Relaxed point defects in Ti5Sb3Al (P63/mcm)

Each is one defect in a periodic cell, named by the atoms that it adds and removes. Nearby atoms may have rearranged, and its site needn't be the most stable one. Unless it was free, the lattice is the bulk crystal's, which may come from another functional.

One interstitial O atom (Al6OSb18Ti30), relaxed in r2SCAN with the lattice free:
55
Lattice="8.2181 -0.0531 5.5071 -4.1573 7.2557 5.5104 -4.0657 -7.2033 5.5112" pbc="T T T"
Al 0.04 0.019 2.725
Ti -2.97 -5.208 4.103
Sb -1.577 -2.761 4.1
Ti 1.145 -1.962 4.093
Sb 3.221 -0.043 4.129
Ti -2.243 0.064 4.117
Ti 1.133 1.947 4.139
Sb -1.582 2.863 4.103
Ti -3.029 5.306 4.14
Ti 6.039 0.016 4.153
Al -3.996 -7.171 5.541
Ti -0.005 -4.813 5.506
Ti 4.141 -2.414 5.503
Al -0.003 -0.012 5.486
Ti 2.244 0.007 6.845
Sb -2.496 -4.957 6.881
Sb 1.575 -2.78 6.872
O -2.99 -2.677 6.859
Ti -1.206 -1.944 6.888
Sb 5.046 -0.019 6.874
Sb -3.173 0.232 6.858
Ti -1.049 2.012 6.859
Sb 1.611 2.793 6.875
Sb -2.559 4.332 6.873
Ti -1.789 6.881 6.907
Ti 4.122 -2.376 8.216
Al 0.006 0.02 8.237
Ti 4.1 2.419 8.235
Ti 0.003 4.813 8.236
Ti 0.009 -4.83 8.261
Ti -4.152 -2.183 8.303
Ti -4.162 2.472 8.274
Sb 2.553 -4.375 9.635
Sb -1.569 -2.798 9.645
Ti 1.107 -1.937 9.631
Ti -2.242 0.025 9.588
Sb 3.136 0.067 9.58
Ti 1.087 2.011 9.624
Sb -1.619 2.83 9.638
Sb 2.5 4.461 9.627
Sb -5.059 0.074 9.662
Ti 4.043 -2.21 10.946
Ti 0.046 -4.82 11.008
Al -0.01 0.044 11.005
Ti 4.058 2.437 10.968
Ti -4.061 -2.363 11.053
Ti 2.937 -5.265 12.379
Sb 1.617 -2.761 12.384
Ti -1.077 -1.954 12.373
Sb -3.091 0.043 12.39
Ti 2.254 0.02 12.373
Ti -1.12 2.036 12.404
Sb 1.569 2.819 12.377
Ti 2.979 5.277 12.381
Al 0.014 0.025 13.757
